Relaxed surfaces of GeSnS2 (P21/m)

Miller indices refer to the conventional cell with roughly a = 10.9 Å, b = 3.8 Å, c = 4.4 Å, beta = 89.2°. A slab's termination, or an adsorbate's site, needn't be the most stable one. Unless it was free, the lattice is the bulk crystal's, which may come from another functional.

A (100) slab (2 Ge, 4 S and 2 Sn atoms), relaxed in r2SCAN+rVV10:
8
Lattice="3.782 0 0 0 4.4355 0 0 0 22.4559" pbc="T T F"
Sn 0.946 1.744 7.148
S 2.837 4.423 7.598
S 0.946 2.319 9.669
Ge 2.837 3.882 9.957
Ge 0.946 0.634 12.498
S 2.837 2.197 12.787
S 0.946 0.093 14.858
Sn 2.837 2.772 15.308

A (100) slab (2 Ge, 4 S and 2 Sn atoms), relaxed in r2SCAN+rVV10:
8
Lattice="3.782 0 0 0 4.4355 0 0 0 22.6284" pbc="T T F"
Ge 0.946 0.568 7.203
S 2.837 2.149 7.398
S 0.946 0.07 9.561
Sn 2.837 2.723 9.932
Sn 0.946 1.753 12.696
S 2.837 4.405 13.067
S 0.946 2.327 15.23
Ge 2.837 3.908 15.425
